Relaxed point defects in Ag2CdGeTe2S2 (C2)

Each is one defect in a periodic cell, named by the atoms that it adds and removes. Nearby atoms may have rearranged, and its site needn't be the most stable one. Unless it was free, the lattice is the bulk crystal's, which may come from another functional.

Ag in place of one S atom (Ag13Cd6Ge6S11Te12, charge +3), loosely relaxed in r2SCAN:
48
Lattice="-4.3142 8.94 -5.3735 4.3142 8.94 5.3735 4.8233 0 -10.8644" pbc="T T T"
S 1.028 7.48 -14.248
Ag 2.181 6.264 -12.374
Ag 2.654 11.459 -11.973
Te 0.151 10.411 -11.791
Cd 4.806 14.82 -10.852
Cd 4.763 9.049 -10.773
Ag 4.637 5.79 -10.458
Te 2.638 13.217 -9.956
Te 2.415 7.589 -9.945
Ag 0.471 9.507 -9.201
S -1.246 7.551 -8.856
S 5.424 10.51 -8.806
Ge 3.439 5.894 -8.143
Ge 3.656 11.712 -8.084
Ge 3.567 17.576 -8.144
S 1.743 4.662 -7.384
S 1.935 10.424 -7.378
Ag -0.119 11.836 -7.248
Ag -0.358 6.033 -7.098
Ag 6.668 9.11 -7.1
Te 4.654 7.283 -6.33
Te -2.15 10.215 -6.232
Te 4.654 13.225 -6.227
Cd 2.323 3.07 -5.405
Cd 2.467 14.833 -5.414
Cd 2.516 8.913 -5.324
Te 0.332 7.228 -4.657
Te 0.373 13.02 -4.701
Te 6.808 10.232 -4.557
Ag 4.973 6.162 -3.849
Ag -1.783 8.901 -3.842
Ag 4.925 12.18 -3.695
S 3.045 4.537 -3.406
S 3.107 10.44 -3.344
Ge 1.271 5.726 -2.759
Ge 1.292 11.609 -2.703
Ge 1.275 17.616 -2.739
S -0.399 10.215 -2.168
S -0.591 4.641 -1.959
S 6.128 7.445 -2.019
Ag 4.17 8.992 -1.599
Te 2.123 13.141 -0.772
Cd -0.358 2.408 -0.695
Te 2.046 7.202 -0.717
Te 4.582 10.259 0.817
Ag 3.174 6.118 1.521
Ag 2.624 11.988 1.769
S 3.793 7.53 3.421

Ag in place of one S atom (Ag13Cd6Ge6S11Te12, charge -1), relaxed in r2SCAN:
48
Lattice="-4.3142 8.94 -5.3735 4.3142 8.94 5.3735 4.8233 0 -10.8644" pbc="T T T"
S 1.021 7.556 -14.244
Ag 2.668 12.072 -12.56
Ag 2.239 6.196 -12.466
Te 0.254 10.438 -11.697
Cd 4.91 8.806 -10.728
Te 2.657 13.27 -10.061
Te 2.675 7.296 -9.988
Ag 0.762 9.164 -9.211
S -1.256 7.587 -8.927
S 5.421 10.465 -8.799
Ag 4.683 3.249 -8.595
Ge 3.662 11.733 -8.177
Ge 3.564 5.53 -8.105
Ge 3.584 17.719 -8.141
S 1.857 10.598 -7.441
S 1.508 4.728 -7.298
Ag 6.707 9.082 -7.02
Ag -0.153 12.159 -7.006
Ag -0.381 6.361 -6.949
Te 4.562 7.358 -6.308
Te -2.017 10.127 -6.296
Te 4.655 13.217 -6.272
Cd 2.311 3.133 -5.49
Cd 2.527 9.047 -5.45
Cd 2.517 14.903 -5.49
Te 7.116 10.45 -4.617
Te 0.325 7.476 -4.536
Te 0.382 13.269 -4.51
Ag 4.983 6.217 -3.862
Ag 4.999 12.112 -3.7
Ag -1.834 9.134 -3.644
S 3.009 4.582 -3.442
S 3.097 10.47 -3.324
Ge 1.231 5.801 -2.773
Ge 1.239 17.627 -2.791
Ge 1.311 11.664 -2.657
S -0.606 4.621 -2.203
S 6.143 7.549 -2.053
S -0.358 10.339 -1.936
Ag 3.942 8.865 -1.545
Te 2.097 13.312 -0.793
Te 2.147 6.951 -0.588
Cd 0.423 3.208 -0.342
Cd -0.089 15.02 -0.112
Te 4.633 10.28 0.745
Ag 1.966 4.791 1.364
Ag 2.566 11.958 1.564
S 3.753 7.495 3.159

Ag in place of one S atom (Ag13Cd6Ge6S11Te12, charge -3), relaxed in r2SCAN:
48
Lattice="-4.3142 8.94 -5.3735 4.3142 8.94 5.3735 4.8233 0 -10.8644" pbc="T T T"
S 1.057 7.353 -14.132
Ag 2.31 5.889 -12.28
Te 0.356 10.435 -11.87
Te 2.503 13.294 -10.915
Cd 4.717 14.941 -10.893
Ag 4.97 5.462 -10.259
Te 2.77 7.327 -9.915
Ag 0.71 9.287 -9.377
S -1.225 7.578 -8.933
S 5.486 10.44 -8.761
Ge 3.559 11.842 -8.37
Ge 3.616 17.586 -8.141
Ag 5.684 3.915 -7.988
Ge 3.628 5.598 -7.795
S 1.755 10.532 -7.482
S 1.57 4.569 -7.286
Ag -0.284 11.969 -7.154
Ag 6.527 8.886 -7.09
Ag -0.299 6.242 -7.049
Te -2.022 9.974 -6.177
Te 4.282 7.558 -6.055
Te 4.65 13.038 -6.109
Cd 2.453 3.016 -5.462
Cd 2.128 9.142 -5.411
Cd 2.611 14.775 -5.419
Te 7.108 10.178 -4.677
Te 0.405 13.113 -4.644
Te 0.152 7.268 -4.494
Ag 5.312 6.045 -3.983
Ag 5.099 11.831 -3.621
S 3.095 4.577 -3.472
Ag -1.825 8.998 -3.45
S 2.939 10.439 -3.294
Ge 1.253 5.67 -2.755
Ge 1.259 17.617 -2.794
Ge 1.18 11.658 -2.602
S -0.419 4.386 -1.974
S 6.182 7.412 -2.022
S -0.577 10.494 -1.881
Ag 4.203 9.003 -1.625
Te 2.186 7.138 -0.764
Te 2.106 13.282 -0.779
Cd 0.091 8.993 0.106
Cd 0.432 2.775 0.428
Te 4.643 10.308 0.781
Ag 2.524 12.065 1.678
Ag 2.672 5.7 1.76
S 3.785 7.486 3.24

Ag in place of one S atom (Ag13Cd6Ge6S11Te12, charge +2, atomic moments summing to 0.7 μB), loosely relaxed in r2SCAN:
48
Lattice="-4.3142 8.94 -5.3735 4.3142 8.94 5.3735 4.8233 0 -10.8644" pbc="T T T"
S 1.039 7.519 -14.229
Ag 2.154 6.286 -12.338
Ag 2.685 11.539 -11.917
Te 0.177 10.449 -11.784
Cd 4.707 8.984 -10.773
Cd 4.793 14.871 -10.839
Ag 4.588 5.483 -10.519
Te 2.453 7.499 -9.888
Te 2.637 13.285 -9.893
Ag 0.475 9.443 -9.233
S -1.277 7.563 -8.859
S 5.409 10.483 -8.817
Ge 3.587 5.665 -8.183
Ge 3.66 11.698 -8.084
Ge 3.583 17.645 -8.145
S 1.726 4.655 -7.374
S 1.936 10.406 -7.405
Ag -0.112 11.845 -7.285
Ag -0.321 6.116 -7.08
Ag 6.613 9.109 -7.065
Te 4.647 7.224 -6.351
Te -2.164 10.259 -6.242
Te 4.678 13.2 -6.219
Cd 2.324 3.081 -5.435
Cd 2.567 8.89 -5.367
Cd 2.49 14.841 -5.431
Te 0.401 13 -4.717
Te 0.335 7.285 -4.639
Te 6.831 10.28 -4.57
Ag 4.94 6.246 -3.815
Ag -1.779 8.957 -3.848
Ag 4.894 12.169 -3.659
S 3.04 4.557 -3.418
S 3.094 10.409 -3.327
Ge 1.264 5.745 -2.776
Ge 1.301 11.612 -2.694
Ge 1.249 17.637 -2.74
S -0.622 4.642 -2.053
S -0.414 10.259 -2.137
S 6.155 7.491 -2.005
Ag 4.092 8.924 -1.567
Te 2.112 13.208 -0.803
Te 2.005 7.151 -0.673
Cd -0.324 2.511 -0.601
Te 4.585 10.265 0.797
Ag 3.266 6.107 1.516
Ag 2.578 11.979 1.684
S 3.768 7.55 3.405

Ag in place of one S atom (Ag13Cd6Ge6S11Te12, charge -2, atomic moments summing to 0.7 μB), loosely relaxed in r2SCAN:
48
Lattice="-4.3142 8.94 -5.3735 4.3142 8.94 5.3735 4.8233 0 -10.8644" pbc="T T T"
S 1.031 7.37 -14.144
Ag 2.324 5.929 -12.298
Te 0.349 10.412 -11.87
Cd 4.696 14.924 -10.894
Cd 4.859 8.981 -10.807
Te 2.497 13.229 -10.633
Ag 4.947 5.391 -10.249
Te 2.747 7.288 -9.878
Ag 0.669 9.255 -9.386
S -1.234 7.539 -8.946
S 5.462 10.454 -8.81
Ge 3.592 11.786 -8.343
Ge 3.598 17.603 -8.148
Ag 5.75 3.907 -7.889
Ge 3.692 5.582 -7.791
S 1.796 10.525 -7.541
S 1.627 4.565 -7.312
Ag -0.28 11.934 -7.185
Ag -0.273 6.209 -7.058
Ag 6.58 8.918 -7.133
Te -2.037 9.976 -6.189
Te 4.623 13.097 -6.194
Te 4.351 7.565 -6.076
Cd 2.453 2.999 -5.46
Cd 2.231 9.176 -5.404
Cd 2.54 14.786 -5.443
Te 7.103 10.204 -4.694
Te 0.392 13.08 -4.664
Te 0.223 7.306 -4.544
Ag 5.208 6.093 -3.907
Ag 5.088 11.894 -3.674
S 3.077 4.573 -3.469
Ag -1.802 8.956 -3.461
S 2.969 10.471 -3.282
Ge 1.243 5.697 -2.773
Ge 1.264 17.587 -2.787
Ge 1.174 11.658 -2.606
S -0.43 4.436 -1.977
S 6.158 7.465 -1.998
S -0.607 10.518 -1.895
Ag 4.155 9.02 -1.571
Te 2.158 7.162 -0.766
Te 2.096 13.296 -0.79
Cd 0.47 2.717 0.535
Te 4.639 10.309 0.823
Ag 2.672 5.704 1.659
Ag 2.533 12.092 1.682
S 3.766 7.445 3.217

Ag in place of one Te atom (Ag13Cd6Ge6S12Te11, charge +1), loosely relaxed in r2SCAN:
48
Lattice="-4.3142 8.94 -5.3735 4.3142 8.94 5.3735 4.8233 0 -10.8644" pbc="T T T"
S 1.052 7.37 -14.417
Ge -0.447 8.764 -13.359
Ag 2.174 5.837 -12.824
Ag 2.239 12.084 -12.546
Ag 1.289 9.531 -11.657
Cd 4.683 14.818 -11.006
Cd 4.794 2.922 -10.884
Te 2.764 7.155 -10.264
Te 2.542 13.118 -10.043
S -1.293 7.588 -8.878
Ag 0.917 8.697 -8.939
S 5.292 4.478 -8.814
S 5.422 10.493 -8.82
Ge 3.588 5.775 -8.116
Ge 3.614 11.657 -8.149
S 1.788 4.546 -7.537
S 1.821 10.467 -7.454
Ag -0.231 6.118 -7.125
Ag 6.643 9.066 -7.098
Ag -0.2 11.981 -7.086
Te 4.571 7.288 -6.269
Te 4.524 13.181 -6.252
Te -2.14 10.216 -6.167
Cd 2.397 14.909 -5.469
Cd 2.386 8.934 -5.43
Cd 1.972 3.467 -5.25
Te 0.264 7.244 -4.601
Te 7.076 10.163 -4.571
Te 0.266 13.216 -4.626
Ag 5.028 11.855 -3.835
Ag 5.116 6.207 -3.729
Ag -1.817 8.933 -3.602
S 2.945 10.439 -3.415
S 3.064 4.673 -3.34
Ge 1.186 11.673 -2.748
Ge 1.239 17.694 -2.721
Ge 1.219 5.806 -2.647
S -0.502 4.498 -2.013
S 6.299 7.569 -2.032
S -0.639 10.48 -2.012
Ag 4.221 8.97 -1.801
Te 2.106 13.224 -0.872
Te 2.193 7.289 -0.756
Cd 0.089 9.002 0.023
Te 4.629 10.245 0.7
Ag 2.612 12.04 1.6
Ag 2.514 5.913 1.667
S 3.765 7.514 3.242

Ag in place of one Te atom (Ag13Cd6Ge6S12Te11, charge -1), loosely relaxed in r2SCAN:
48
Lattice="-4.3142 8.94 -5.3735 4.3142 8.94 5.3735 4.8233 0 -10.8644" pbc="T T T"
S 0.937 7.418 -14.488
Ge -0.597 8.871 -13.52
Ag 2.201 6.226 -12.65
Ag 2.531 11.908 -12.315
Ag 1.025 9.584 -11.746
Cd 4.66 14.787 -11.017
Te 2.577 7.816 -10.403
Te 2.551 13.162 -9.941
Ag 0.679 9.085 -8.856
S -1.274 7.568 -8.84
S 5.519 10.618 -8.807
S 5.442 4.009 -8.633
Ge 3.571 5.528 -8.468
Ge 3.698 11.737 -8.076
S 1.756 4.395 -7.41
S 1.938 10.551 -7.283
Ag 6.44 8.825 -7.228
Ag -0.09 6.126 -7.103
Ag -0.23 11.936 -7.039
Te 4.492 7.067 -6.416
Te -2.15 10.13 -6.158
Te 4.663 13.295 -6.221
Cd 2.506 14.997 -5.551
Cd 2.542 8.816 -5.431
Cd 1.895 3.386 -5.165
Te 7 10.14 -4.84
Te 0.394 13.285 -4.665
Te 0.283 7.28 -4.545
Ag 4.949 6.263 -3.829
Ag 5.119 11.899 -3.825
Ag -1.879 8.908 -3.527
S 3.074 10.442 -3.458
S 2.988 4.626 -3.273
Ge 1.337 11.714 -2.823
Ge 1.203 17.605 -2.698
Ge 1.179 5.815 -2.585
S 6.212 7.568 -2.135
S -0.391 10.445 -2.137
S -0.569 4.573 -1.916
Ag 4.109 8.864 -1.813
Te 2.143 13.265 -0.889
Te 2.139 7.219 -0.626
Cd 0.014 2.888 0.014
Cd 0.146 9.145 0.032
Te 4.592 10.137 0.724
Ag 2.762 12.113 1.591
Ag 2.405 5.66 1.722
S 3.72 7.413 3.191

Ag in place of one Te atom (Ag13Cd6Ge6S12Te11, charge -3), loosely relaxed in r2SCAN:
48
Lattice="-4.3142 8.94 -5.3735 4.3142 8.94 5.3735 4.8233 0 -10.8644" pbc="T T T"
S 1.019 7.361 -14.458
Ge -0.502 8.86 -13.541
Ag 2.293 6.283 -12.493
Ag 2.572 12.052 -12.498
Ag 0.662 10.039 -11.636
Cd 4.691 14.785 -10.982
Cd 4.776 2.922 -10.867
Cd 4.723 9.05 -10.806
Te 2.225 8.065 -10.428
Te 2.594 13.128 -9.982
Ag 0.061 9.81 -9.032
S -1.267 7.537 -8.754
S 5.489 10.57 -8.846
S 5.367 4.153 -8.714
Ge 3.385 5.567 -8.409
Ge 3.686 11.699 -8.067
S 1.994 10.422 -7.33
S 1.855 4.255 -7.209
Ag 6.422 8.843 -7.234
Ag -0.08 5.912 -7.114
Ag -0.155 11.871 -7.029
Te 4.548 7.006 -6.352
Te -2.225 10.144 -6.195
Te 4.666 13.304 -6.232
Cd 2.544 15.071 -5.534
Cd 2.648 8.809 -5.404
Cd 2.96 2.694 -5.293
Te 6.973 10.136 -4.84
Te 0.449 13.252 -4.683
Te 0.372 7.249 -4.631
Ag 5.167 12.01 -3.777
Ag 4.931 6.105 -3.732
Ag -1.749 8.835 -3.715
S 3.121 10.431 -3.408
S 2.957 4.54 -3.268
Ge 1.336 11.653 -2.809
Ge 1.154 17.561 -2.749
Ge 1.211 5.767 -2.637
S 6.227 7.584 -2.152
S -0.443 10.429 -2.164
S -0.605 4.606 -1.946
Ag 4.107 8.905 -1.594
Te 2.123 13.198 -0.863
Te 2.02 7.276 -0.654
Te 4.665 10.257 0.784
Ag 2.475 5.667 1.623
Ag 2.728 12.064 1.63
S 3.687 7.372 3.215

Ag in place of one Te atom (Ag13Cd6Ge6S12Te11, charge -2, atomic moments summing to 0.6 μB), loosely relaxed in r2SCAN:
48
Lattice="-4.3142 8.94 -5.3735 4.3142 8.94 5.3735 4.8233 0 -10.8644" pbc="T T T"
S 1.011 7.449 -14.381
Ge -0.609 8.876 -13.52
Ag 2.514 12.074 -12.46
Ag 2.287 6.307 -12.437
Ag 0.676 9.989 -11.644
Cd 4.767 2.911 -10.877
Cd 4.715 14.861 -10.925
Cd 4.719 9.047 -10.835
Te 2.223 8.06 -10.317
Te 2.612 13.162 -9.961
Ag 0.095 9.72 -8.993
S 5.506 10.572 -8.878
S -1.261 7.502 -8.753
S 5.363 4.162 -8.734
Ge 3.418 5.573 -8.401
Ge 3.721 11.71 -8.079
Ag 6.43 8.843 -7.29
S 2.017 10.447 -7.34
S 1.898 4.226 -7.225
Ag -0.065 5.873 -7.078
Ag -0.118 11.861 -7.079
Te 4.543 7.048 -6.367
Te -2.209 10.164 -6.225
Te 4.678 13.297 -6.222
Cd 2.531 15.026 -5.528
Cd 2.634 8.84 -5.386
Cd 2.898 2.706 -5.31
Te 6.962 10.115 -4.862
Te 0.429 13.229 -4.695
Te 0.374 7.242 -4.629
Ag 4.93 6.13 -3.775
Ag -1.73 8.873 -3.758
Ag 5.175 11.979 -3.776
S 3.097 10.453 -3.393
S 2.982 4.529 -3.301
Ge 1.307 11.672 -2.79
Ge 1.205 5.736 -2.658
Ge 1.174 17.537 -2.74
S -0.486 10.455 -2.153
S 6.194 7.559 -2.138
S -0.622 4.605 -1.955
Ag 4.075 8.904 -1.614
Te 2.104 13.215 -0.844
Te 2.013 7.256 -0.68
Te 4.723 10.231 0.76
Ag 2.483 5.67 1.605
Ag 2.776 12.038 1.617
S 3.694 7.372 3.217

Ag in place of one Cd atom (Ag13Cd5Ge6S12Te12, charge -1), relaxed in r2SCAN:
48
Lattice="-4.3142 8.94 -5.3735 4.3142 8.94 5.3735 4.8233 0 -10.8644" pbc="T T T"
S 1.08 7.497 -14.222
Ag 2.283 6.073 -12.512
Ag 2.242 12.061 -12.513
Te 0.246 10.233 -11.659
Te 2.688 7.245 -10.013
Te 2.684 13.217 -10.02
Ag 0.68 9.053 -9.185
S 5.389 4.512 -8.872
S 5.417 10.48 -8.866
S -1.318 7.482 -8.816
Ge 3.596 17.635 -8.172
Ge 3.654 5.693 -8.135
Ge 3.638 11.669 -8.147
S 1.845 4.523 -7.428
S 1.854 10.479 -7.445
Ag -0.159 6.083 -7.059
Ag 6.581 9.08 -7.1
Ag -0.181 11.984 -7.076
Te 4.575 7.28 -6.267
Te 4.578 13.214 -6.265
Te -2.194 10.248 -6.218
Cd 2.419 2.957 -5.433
Cd 2.416 8.923 -5.432
Cd 2.409 14.864 -5.437
Te 0.257 7.279 -4.597
Te 7.026 10.254 -4.647
Te 0.244 13.213 -4.6
Ag 4.982 6.079 -3.803
Ag -1.752 9.081 -3.763
Ag 5.028 12 -3.789
S 2.985 4.516 -3.431
S 2.982 10.489 -3.43
Ge 1.179 5.693 -2.729
Ge 1.197 11.673 -2.721
Ge 1.238 17.633 -2.695
S 6.147 7.487 -2.055
S -0.558 4.515 -1.991
S -0.58 10.48 -2.001
Ag 4.145 9.058 -1.693
Te 2.147 7.247 -0.854
Te 2.148 13.215 -0.841
Ag 0.006 2.954 -0.003
Cd 0.006 8.904 -0.002
Cd 0.004 14.903 -0.002
Te 4.591 10.231 0.786
Ag 2.539 6.078 1.653
Ag 2.6 12.056 1.651
S 3.753 7.497 3.357

Cd in place of one S atom (Ag12Cd7Ge6S11Te12, charge +2), relaxed in r2SCAN:
48
Lattice="-4.3142 8.94 -5.3735 4.3142 8.94 5.3735 4.8233 0 -10.8644" pbc="T T T"
S 1.053 7.512 -14.224
Ag 2.154 6.137 -12.418
Ag 2.603 11.691 -12.103
Te 0.192 10.418 -11.77
Cd 4.792 8.929 -10.783
Cd 4.795 14.895 -10.846
Te 2.576 7.364 -10.005
Te 2.615 13.301 -9.942
Ag 0.604 9.279 -9.284
S -1.288 7.563 -8.858
S 5.393 10.524 -8.856
Cd 5.698 4.266 -8.803
Ge 3.5 5.781 -8.167
Ge 3.596 17.643 -8.172
Ge 3.619 11.693 -8.115
S 1.732 4.635 -7.39
S 1.866 10.436 -7.437
Ag -0.149 11.904 -7.27
Ag -0.329 6.108 -7.085
Ag 6.594 9.097 -7.145
Te 4.582 7.299 -6.335
Te -2.154 10.244 -6.224
Te 4.566 13.211 -6.232
Cd 2.335 3.08 -5.409
Cd 2.448 8.932 -5.372
Cd 2.41 14.878 -5.429
Te 0.306 13.025 -4.68
Te 0.308 7.233 -4.61
Te 6.876 10.258 -4.631
Ag 4.912 6.235 -3.826
Ag -1.746 8.931 -3.825
Ag 4.952 12.122 -3.702
S 2.996 4.575 -3.404
S 3.056 10.457 -3.371
Ge 1.24 17.666 -2.757
Ge 1.192 5.714 -2.688
Ge 1.269 11.63 -2.679
S -0.442 10.285 -2.103
S -0.658 4.605 -1.993
S 6.151 7.519 -2.043
Ag 4.073 8.943 -1.627
Te 2.108 13.216 -0.803
Te 2.066 7.196 -0.712
Cd -0.216 2.66 -0.452
Te 4.576 10.266 0.766
Ag 3.042 6.059 1.571
Ag 2.602 12.017 1.679
S 3.772 7.554 3.385

Cd in place of one S atom (Ag12Cd7Ge6S11Te12, charge -2), loosely relaxed in r2SCAN:
48
Lattice="-4.3142 8.94 -5.3735 4.3142 8.94 5.3735 4.8233 0 -10.8644" pbc="T T T"
S 0.91 7.327 -14.202
Ag 2.202 5.965 -12.407
Ag 2.516 10.983 -12.401
Te 0.049 10.21 -11.658
Te 2.404 13.409 -11.041
Cd 4.699 14.943 -11.007
Cd 4.865 8.921 -10.594
Te 2.658 7.304 -10.025
Ag 0.678 9.061 -9.148
S -1.379 7.491 -8.912
S 5.396 10.539 -8.763
Cd 5.862 4.364 -8.39
Ge 3.466 11.889 -8.377
Ge 3.489 17.568 -8.203
Ge 3.614 5.791 -8.026
S 1.658 4.734 -7.376
S 1.74 10.54 -7.444
Ag -0.317 11.93 -7.379
Ag -0.271 6.312 -7.015
Ag 6.468 9.092 -7.006
Te 4.229 7.625 -6.191
Te -2.116 10.106 -6.218
Te 4.581 13.109 -6.193
Cd 2.327 3.168 -5.507
Cd 2.496 14.785 -5.488
Cd 2.16 9.22 -5.309
Te 7.14 10.343 -4.658
Te 0.406 12.959 -4.694
Te 0.148 7.314 -4.485
Ag 5.069 6.12 -4.066
Ag 5.15 12.037 -3.705
Ag -2.018 8.956 -3.614
S 2.984 4.65 -3.483
S 3.122 10.541 -3.292
Ge 1.227 17.691 -2.795
Ge 1.152 5.727 -2.687
Ge 1.337 11.708 -2.602
S 6.061 7.376 -2.12
S -0.15 10.102 -2.077
S -0.534 4.46 -1.936
Ag 4.099 8.934 -1.596
Te 2.102 7.175 -0.728
Te 2.138 13.339 -0.745
Cd 0.366 3.116 0.188
Te 4.61 10.338 0.74
Ag 3.197 6.029 1.485
Ag 2.541 12.047 1.7
S 3.705 7.636 3.271

Cd in place of one S atom (Ag12Cd7Ge6S11Te12, charge +1, atomic moments summing to 0.6 μB), relaxed in r2SCAN:
48
Lattice="-4.3142 8.94 -5.3735 4.3142 8.94 5.3735 4.8233 0 -10.8644" pbc="T T T"
S 1.04 7.532 -14.237
Ag 2.184 6.201 -12.429
Ag 2.604 11.689 -12.11
Te 0.172 10.433 -11.748
Cd 4.755 14.908 -10.853
Cd 4.765 8.886 -10.767
Te 2.553 7.348 -9.975
Te 2.601 13.293 -9.934
Ag 0.581 9.266 -9.273
S -1.316 7.547 -8.88
S 5.398 10.514 -8.872
Cd 5.716 4.173 -8.838
Ge 3.524 5.686 -8.173
Ge 3.594 17.68 -8.172
Ge 3.628 11.684 -8.122
S 1.66 4.653 -7.371
S 1.882 10.432 -7.439
Ag -0.155 11.896 -7.28
Ag -0.355 6.166 -7.056
Ag 6.554 9.103 -7.115
Te 4.551 7.293 -6.323
Te -2.137 10.195 -6.26
Te 4.63 13.207 -6.264
Cd 2.468 14.86 -5.461
Cd 2.298 3.098 -5.437
Cd 2.466 8.939 -5.366
Te 0.379 13.028 -4.709
Te 0.305 7.267 -4.585
Te 6.923 10.31 -4.639
Ag 4.903 6.249 -3.82
Ag -1.761 8.969 -3.806
Ag 4.947 12.129 -3.716
S 2.987 4.569 -3.41
S 3.069 10.46 -3.351
Ge 1.211 17.636 -2.773
Ge 1.188 5.717 -2.692
Ge 1.278 11.639 -2.681
S -0.419 10.283 -2.081
S -0.651 4.598 -1.999
S 6.164 7.526 -2.045
Ag 4.066 8.921 -1.618
Te 2.086 13.243 -0.799
Te 2.068 7.178 -0.706
Cd -0.101 2.748 -0.35
Te 4.562 10.259 0.764
Ag 3.045 6.001 1.563
Ag 2.597 12.03 1.665
S 3.728 7.543 3.365

Cd in place of one Te atom (Ag12Cd7Ge6S12Te11, charge +2), loosely relaxed in r2SCAN:
48
Lattice="-4.3142 8.94 -5.3735 4.3142 8.94 5.3735 4.8233 0 -10.8644" pbc="T T T"
S 1.112 7.404 -14.369
Ag 2.152 5.927 -12.663
Ag 2.277 12.156 -12.53
Cd 0.977 9.786 -11.609
Te 2.809 7.232 -10.227
Te 2.584 13.153 -10.017
S -1.264 7.612 -8.899
Ag 0.929 8.747 -8.919
S 5.292 4.46 -8.831
S 5.465 10.528 -8.82
Ge 3.753 17.613 -8.17
Ge 3.579 5.759 -8.117
Ge 3.646 11.658 -8.13
S 1.788 4.515 -7.556
S 1.854 10.478 -7.421
Ag -0.192 6.126 -7.17
Ag 6.578 8.896 -7.241
Ag -0.188 11.962 -7.093
Te 4.554 7.234 -6.234
Te -2.138 10.212 -6.176
Te 4.542 13.175 -6.229
Cd 2.388 8.916 -5.406
Cd 2.427 14.874 -5.421
Cd 1.888 3.483 -5.246
Te 7.058 10.118 -4.69
Te 0.266 7.214 -4.612
Te 0.275 13.207 -4.635
Ag 5.057 11.807 -3.841
Ag 5.047 6.129 -3.697
Ag -1.723 8.965 -3.657
S 2.957 10.434 -3.406
S 3.01 4.629 -3.324
Ge 1.207 11.682 -2.746
Ge 1.245 17.694 -2.732
Ge 1.196 5.804 -2.626
S -0.546 4.531 -1.99
S 6.281 7.525 -2.035
S -0.632 10.505 -2.007
Ag 4.195 8.934 -1.791
Te 2.157 13.239 -0.888
Te 2.196 7.272 -0.736
Cd -0.01 2.921 -0.057
Cd -0.063 14.82 -0.122
Cd 0.134 9.05 0.012
Te 4.607 10.227 0.695
Ag 2.646 12.085 1.596
Ag 2.533 5.874 1.689
S 3.796 7.478 3.252

Cd in place of one Te atom (Ag12Cd7Ge6S12Te11, charge -2), loosely relaxed in r2SCAN:
48
Lattice="-4.3142 8.94 -5.3735 4.3142 8.94 5.3735 4.8233 0 -10.8644" pbc="T T T"
S 1.043 7.361 -14.485
Ge -0.512 8.799 -13.61
Ag 2.264 6.272 -12.511
Ag 2.623 12.099 -12.502
Cd 0.62 10.128 -11.594
Cd 4.778 2.92 -10.877
Cd 4.745 9.056 -10.835
Te 2.231 8.065 -10.446
Te 2.603 13.151 -9.972
Ag 0.015 9.797 -8.971
S 5.489 10.561 -8.857
S -1.261 7.529 -8.764
S 5.341 4.125 -8.691
Ge 3.392 5.565 -8.385
Ge 3.696 11.696 -8.079
S 1.992 10.428 -7.35
S 1.866 4.253 -7.188
Ag 6.437 8.864 -7.237
Ag -0.091 5.899 -7.117
Ag -0.126 11.885 -7.002
Te 4.564 7.018 -6.358
Te -2.218 10.16 -6.224
Te 4.681 13.27 -6.223
Cd 2.557 15.033 -5.535
Cd 2.643 8.807 -5.415
Cd 2.852 2.759 -5.207
Te 6.967 10.136 -4.826
Te 0.448 13.26 -4.66
Te 0.384 7.225 -4.638
Ag -1.72 8.847 -3.776
Ag 4.934 6.145 -3.746
Ag 5.147 12.003 -3.735
S 3.117 10.415 -3.411
S 2.984 4.561 -3.238
Ge 1.343 11.648 -2.807
Ge 1.158 17.55 -2.757
Ge 1.202 5.762 -2.634
S -0.447 10.426 -2.18
S 6.248 7.581 -2.142
S -0.611 4.605 -1.946
Ag 4.102 8.893 -1.594
Te 2.126 13.187 -0.86
Te 2.026 7.255 -0.647
Cd -0.12 14.783 -0.157
Te 4.667 10.252 0.777
Ag 2.449 5.635 1.633
Ag 2.726 12.058 1.64
S 3.682 7.378 3.197

Cd in place of one Te atom (Ag12Cd7Ge6S12Te11, charge +1, atomic moments summing to 0.6 μB), loosely relaxed in r2SCAN:
48
Lattice="-4.3142 8.94 -5.3735 4.3142 8.94 5.3735 4.8233 0 -10.8644" pbc="T T T"
S 1.079 7.419 -14.37
Ag 2.17 6.047 -12.606
Ag 2.356 12.131 -12.471
Cd 1.153 9.674 -11.608
Te 2.74 7.287 -10.155
Te 2.619 13.203 -9.999
S -1.286 7.571 -8.912
S 5.456 10.536 -8.855
S 5.338 4.342 -8.814
Ag 0.845 8.822 -8.844
Ge 3.609 5.678 -8.152
Ge 3.656 11.682 -8.139
Ge 3.736 17.669 -8.11
S 1.766 4.493 -7.528
S 1.869 10.514 -7.387
Ag 6.56 8.937 -7.245
Ag -0.158 6.173 -7.143
Ag -0.195 11.995 -7.054
Te 4.561 7.217 -6.288
Te -2.139 10.202 -6.198
Te 4.58 13.196 -6.247
Cd 2.429 14.884 -5.506
Cd 2.436 8.89 -5.42
Cd 1.858 3.447 -5.239
Te 7.032 10.1 -4.721
Te 0.266 7.256 -4.587
Te 0.299 13.219 -4.617
Ag 5.095 11.85 -3.86
Ag 4.981 6.137 -3.776
Ag -1.775 9.001 -3.65
S 3.02 10.435 -3.435
S 2.974 4.609 -3.325
Ge 1.266 11.669 -2.768
Ge 1.237 17.653 -2.729
Ge 1.169 5.79 -2.623
S 6.224 7.503 -2.096
S -0.581 4.535 -1.976
S -0.564 10.501 -2.034
Ag 4.167 8.933 -1.776
Te 2.189 13.24 -0.904
Te 2.155 7.264 -0.737
Cd -0.036 2.88 -0.053
Cd -0.032 14.833 -0.107
Cd 0.072 9.028 0.007
Te 4.574 10.187 0.711
Ag 2.653 12.088 1.581
Ag 2.505 5.865 1.674
S 3.774 7.462 3.25
